Relaxed structures: Fm-3m Al(110) on R-3m Pt3Te4(0001)

10 cells of Al(110) on 8 of Pt3Te4(0001), with [001] along [1-210]; the film is strained by +0.5% and −1.6% in the plane and +0.6% along its normal. The learned potential PET-MAD placed the film on the substrate, for up to three pairs of terminations. DFT then relaxed up to 6 Å on each side of the interface, with the rest of the substrate held and the rest of the film rigid, and the same atoms of each slab alone.

The interface (Al90Pt24Te32), relaxed in r2SCAN+rVV10:
146
Lattice="7.9939 0 0 0 13.8459 0 0 0 38.4" pbc="T T F"
Te 3.986 2.303 7.648
Te 7.983 2.303 7.648
Te 1.987 5.765 7.648
Te 5.984 5.765 7.648
Te 3.986 9.226 7.648
Te 7.983 9.226 7.648
Te 1.987 12.688 7.648
Te 5.984 12.688 7.648
Pt 1.987 1.148 9.052
Pt 5.984 1.148 9.052
Pt 3.986 4.609 9.052
Pt 7.982 4.609 9.052
Pt 1.987 8.071 9.052
Pt 5.984 8.071 9.052
Pt 3.986 11.532 9.052
Pt 7.982 11.532 9.052
Te 1.987 3.458 10.438
Te 5.984 3.458 10.438
Te 3.986 6.92 10.438
Te 7.983 6.92 10.438
Te 1.987 10.381 10.438
Te 5.984 10.381 10.438
Te 3.986 13.843 10.438
Te 7.983 13.843 10.438
Te 1.996 5.711 13.143
Te 5.993 5.711 13.143
Te 3.994 9.23 13.097
Te 7.991 9.23 13.097
Te 1.996 12.71 13.129
Te 5.993 12.71 13.129
Te 3.994 2.268 13.184
Te 7.991 2.268 13.184
Pt 1.995 8.054 14.294
Pt 5.992 8.054 14.295
Pt 3.994 11.552 14.307
Pt 7.991 11.552 14.307
Pt 1.996 1.137 14.411
Pt 5.993 1.137 14.411
Pt 3.994 4.584 14.386
Pt 7.991 4.584 14.386
Pt 1.996 10.393 15.735
Pt 5.993 10.393 15.735
Pt 3.994 6.914 15.777
Pt 7.991 6.914 15.777
Pt 1.996 3.467 15.872
Pt 5.993 3.467 15.872
Pt 3.995 13.809 15.852
Pt 7.992 13.809 15.852
Te 3.994 9.245 16.891
Te 7.991 9.245 16.891
Te 3.995 2.317 17.111
Te 7.992 2.316 17.111
Te 1.996 5.824 17.104
Te 5.993 5.824 17.104
Te 1.996 12.602 17.151
Te 5.994 12.602 17.151
Al 0.009 6.434 19.44
Al 4.005 6.434 19.44
Al 0.007 12.049 19.451
Al 4.005 12.049 19.451
Al 0.007 0.926 19.616
Al 4.004 0.926 19.616
Al 0.007 3.72 19.607
Al 4.004 3.72 19.606
Al 0.007 9.236 19.577
Al 4.004 9.236 19.577
Al 2.006 7.833 20.841
Al 6.003 7.833 20.841
Al 2.005 2.319 20.901
Al 6.002 2.319 20.901
Al 2.006 5.093 20.931
Al 6.003 5.093 20.931
Al 2.006 10.632 20.858
Al 6.003 10.632 20.858
Al 2.006 13.398 20.917
Al 6.003 13.398 20.917
Al 0.007 0.92 22.415
Al 4.004 0.92 22.415
Al 0.007 3.709 22.403
Al 4.004 3.709 22.403
Al 0.007 6.48 22.359
Al 4.004 6.48 22.36
Al 0.008 9.236 22.366
Al 4.005 9.236 22.366
Al 0.007 12.006 22.356
Al 4.004 12.006 22.356
Al 2.006 2.314 23.794
Al 6.003 2.314 23.794
Al 2.006 5.104 23.798
Al 6.003 5.104 23.798
Al 2.006 7.86 23.777
Al 6.003 7.86 23.777
Al 2.006 10.621 23.771
Al 6.003 10.621 23.771
Al 2.006 13.374 23.803
Al 6.003 13.374 23.803
Al 0.007 0.933 25.26
Al 4.004 0.933 25.26
Al 0.007 3.702 25.26
Al 4.004 3.702 25.26
Al 0.007 6.471 25.26
Al 4.004 6.471 25.26
Al 0.007 9.24 25.26
Al 4.004 9.24 25.26
Al 0.007 12.01 25.26
Al 4.004 12.01 25.26
Al 2.005 2.315 26.706
Al 6.002 2.315 26.706
Al 2.005 5.084 26.706
Al 6.002 5.084 26.706
Al 2.005 7.853 26.706
Al 6.002 7.853 26.706
Al 2.005 10.622 26.706
Al 6.002 10.622 26.706
Al 2.005 13.391 26.706
Al 6.002 13.391 26.706
Al 0.007 0.928 28.082
Al 4.004 0.928 28.082
Al 0.007 3.697 28.082
Al 4.004 3.697 28.082
Al 0.007 6.466 28.082
Al 4.004 6.466 28.082
Al 0.007 9.235 28.082
Al 4.004 9.235 28.082
Al 0.007 12.004 28.082
Al 4.004 12.004 28.082
Al 2.007 2.306 29.559
Al 6.004 2.306 29.559
Al 2.007 5.075 29.559
Al 6.004 5.075 29.559
Al 2.007 7.844 29.559
Al 6.004 7.844 29.559
Al 2.007 10.613 29.559
Al 6.004 10.613 29.559
Al 2.007 13.383 29.559
Al 6.004 13.383 29.559
Al 0.009 0.919 30.887
Al 4.006 0.919 30.887
Al 0.009 3.688 30.887
Al 4.006 3.688 30.887
Al 0.009 6.457 30.887
Al 4.006 6.457 30.887
Al 0.009 9.226 30.887
Al 4.006 9.226 30.887
Al 0.009 11.996 30.887
Al 4.006 11.996 30.887

The strained slab of Fm-3m Al(110) alone (Al90), relaxed in r2SCAN+rVV10:
90
Lattice="7.9939 0 0 0 13.8459 0 0 0 25.6" pbc="T T F"
Al 0.012 0.93 7.114
Al 4.009 0.93 7.114
Al 0.012 3.699 7.114
Al 4.009 3.699 7.114
Al 0.012 6.468 7.114
Al 4.009 6.468 7.114
Al 0.012 9.237 7.114
Al 4.009 9.237 7.114
Al 0.012 12.006 7.114
Al 4.009 12.007 7.114
Al 2.01 2.315 8.427
Al 6.007 2.315 8.427
Al 2.01 5.084 8.427
Al 6.007 5.084 8.427
Al 2.01 7.853 8.427
Al 6.007 7.853 8.427
Al 2.01 10.622 8.427
Al 6.007 10.622 8.427
Al 2.01 13.391 8.427
Al 6.007 13.391 8.427
Al 0.012 0.931 9.911
Al 4.009 0.931 9.911
Al 0.012 3.7 9.911
Al 4.009 3.7 9.911
Al 0.012 6.469 9.911
Al 4.009 6.469 9.911
Al 0.012 9.238 9.911
Al 4.009 9.238 9.911
Al 0.012 12.008 9.911
Al 4.009 12.008 9.911
Al 2.01 2.316 11.32
Al 6.007 2.316 11.32
Al 2.01 5.085 11.32
Al 6.007 5.085 11.32
Al 2.01 7.854 11.32
Al 6.007 7.854 11.32
Al 2.01 10.624 11.32
Al 6.007 10.624 11.32
Al 2.01 13.393 11.32
Al 6.007 13.393 11.32
Al 0.012 0.933 12.79
Al 4.009 0.933 12.79
Al 0.012 3.702 12.79
Al 4.009 3.702 12.79
Al 0.012 6.471 12.79
Al 4.009 6.471 12.79
Al 0.012 9.24 12.79
Al 4.009 9.24 12.79
Al 0.012 12.009 12.79
Al 4.009 12.009 12.79
Al 2.009 2.314 14.236
Al 6.006 2.314 14.236
Al 2.009 5.083 14.236
Al 6.006 5.083 14.236
Al 2.009 7.853 14.236
Al 6.006 7.853 14.236
Al 2.009 10.622 14.236
Al 6.006 10.622 14.236
Al 2.009 13.391 14.236
Al 6.006 13.391 14.236
Al 0.012 0.927 15.612
Al 4.009 0.927 15.612
Al 0.012 3.696 15.612
Al 4.009 3.696 15.612
Al 0.012 6.466 15.612
Al 4.009 6.466 15.612
Al 0.012 9.235 15.612
Al 4.009 9.235 15.612
Al 0.012 12.004 15.612
Al 4.009 12.004 15.612
Al 2.011 2.306 17.089
Al 6.008 2.306 17.089
Al 2.011 5.075 17.089
Al 6.008 5.075 17.089
Al 2.011 7.844 17.089
Al 6.008 7.844 17.089
Al 2.011 10.613 17.089
Al 6.008 10.613 17.089
Al 2.011 13.382 17.089
Al 6.008 13.382 17.089
Al 0.014 0.919 18.417
Al 4.011 0.919 18.417
Al 0.014 3.688 18.417
Al 4.011 3.688 18.417
Al 0.014 6.457 18.417
Al 4.011 6.457 18.417
Al 0.014 9.226 18.417
Al 4.011 9.226 18.417
Al 0.014 11.995 18.417
Al 4.011 11.995 18.417

The interface (Al90Pt24Te32), relaxed in r2SCAN+rVV10:
146
Lattice="7.9939 0 0 0 13.8459 0 0 0 38.4" pbc="T T F"
Te 0.002 2.305 7.697
Te 3.999 2.305 7.697
Te 2 5.767 7.697
Te 5.997 5.767 7.697
Te 0.002 9.228 7.697
Te 3.999 9.228 7.697
Te 2 12.69 7.697
Te 5.997 12.69 7.697
Pt 2.001 1.151 8.901
Pt 5.997 1.151 8.901
Pt 0.002 4.613 8.901
Pt 3.999 4.613 8.901
Pt 2.001 8.074 8.901
Pt 5.997 8.074 8.901
Pt 0.002 11.536 8.901
Pt 3.999 11.536 8.901
Pt 0.004 -0.001 10.373
Pt 4.001 -0.001 10.373
Pt 2.002 3.46 10.373
Pt 5.999 3.46 10.373
Pt 0.004 6.922 10.373
Pt 4.001 6.922 10.373
Pt 2.002 10.383 10.373
Pt 5.999 10.383 10.373
Te 0.005 2.308 11.603
Te 4.002 2.308 11.603
Te 2.003 5.77 11.603
Te 6 5.77 11.603
Te 0.005 9.231 11.603
Te 4.002 9.231 11.603
Te 2.003 12.693 11.603
Te 6 12.693 11.603
Te 2.002 1.136 14.122
Te 5.999 1.136 14.122
Te 0.003 4.628 14.152
Te 4 4.628 14.152
Te 2.002 8.094 14.219
Te 5.999 8.094 14.219
Te 0.003 11.51 14.245
Te 4 11.51 14.245
Pt 2.002 3.464 15.519
Pt 5.999 3.464 15.519
Pt 0.004 6.913 15.549
Pt 4.001 6.913 15.549
Pt 0.004 13.836 15.54
Pt 4.001 13.836 15.54
Pt 2.002 10.38 15.643
Pt 5.999 10.38 15.643
Te 0.004 2.31 16.85
Te 4 2.31 16.85
Te 2.002 5.708 17.033
Te 5.998 5.708 17.033
Te 2.002 12.721 17.044
Te 5.999 12.721 17.044
Te 0.004 9.234 17.071
Te 4.001 9.234 17.071
Al 0.008 5.086 19.337
Al 4.005 5.086 19.337
Al 0.009 2.297 19.546
Al 4.005 2.297 19.546
Al 0.008 7.832 19.545
Al 4.005 7.832 19.545
Al 0.008 10.65 19.537
Al 4.005 10.65 19.537
Al 0.009 13.356 19.478
Al 4.006 13.356 19.478
Al 2.007 0.915 20.824
Al 6.004 0.915 20.824
Al 2.007 3.706 20.776
Al 6.004 3.706 20.776
Al 2.007 6.444 20.833
Al 6.004 6.444 20.833
Al 2.007 9.231 20.827
Al 6.004 9.231 20.827
Al 2.007 12.001 20.884
Al 6.004 12.001 20.884
Al 0.009 2.311 22.335
Al 4.005 2.311 22.335
Al 0.008 5.067 22.293
Al 4.005 5.067 22.293
Al 0.008 7.835 22.342
Al 4.005 7.835 22.342
Al 0.009 13.39 22.334
Al 4.005 13.39 22.334
Al 0.008 10.612 22.357
Al 4.005 10.612 22.357
Al 2.007 0.923 23.748
Al 6.004 0.923 23.748
Al 2.007 3.695 23.737
Al 6.004 3.695 23.737
Al 2.007 6.442 23.746
Al 6.004 6.442 23.745
Al 2.007 9.224 23.751
Al 6.004 9.224 23.751
Al 2.007 12.002 23.76
Al 6.004 12.002 23.76
Al 0.009 2.304 25.219
Al 4.005 2.304 25.219
Al 0.009 5.073 25.219
Al 4.005 5.073 25.219
Al 0.009 7.842 25.219
Al 4.005 7.842 25.219
Al 0.009 10.611 25.219
Al 4.005 10.611 25.219
Al 0.009 13.381 25.219
Al 4.005 13.381 25.219
Al 2.006 0.916 26.665
Al 6.003 0.916 26.665
Al 2.006 3.686 26.665
Al 6.003 3.686 26.665
Al 2.006 6.455 26.665
Al 6.003 6.455 26.665
Al 2.006 9.224 26.665
Al 6.003 9.224 26.665
Al 2.006 11.993 26.665
Al 6.003 11.993 26.665
Al 0.009 2.299 28.04
Al 4.006 2.299 28.04
Al 0.009 5.068 28.04
Al 4.006 5.068 28.04
Al 0.009 7.837 28.04
Al 4.006 7.837 28.04
Al 0.009 10.606 28.04
Al 4.006 10.606 28.04
Al 0.009 13.375 28.04
Al 4.006 13.375 28.04
Al 2.008 0.908 29.517
Al 6.005 0.908 29.517
Al 2.008 3.677 29.517
Al 6.005 3.677 29.517
Al 2.008 6.446 29.517
Al 6.005 6.446 29.517
Al 2.008 9.215 29.517
Al 6.005 9.215 29.517
Al 2.008 11.984 29.517
Al 6.005 11.984 29.517
Al 0.011 2.29 30.846
Al 4.008 2.29 30.846
Al 0.011 5.059 30.846
Al 4.008 5.059 30.846
Al 0.011 7.828 30.846
Al 4.008 7.828 30.846
Al 0.011 10.597 30.846
Al 4.008 10.597 30.846
Al 0.011 13.367 30.846
Al 4.008 13.367 30.846
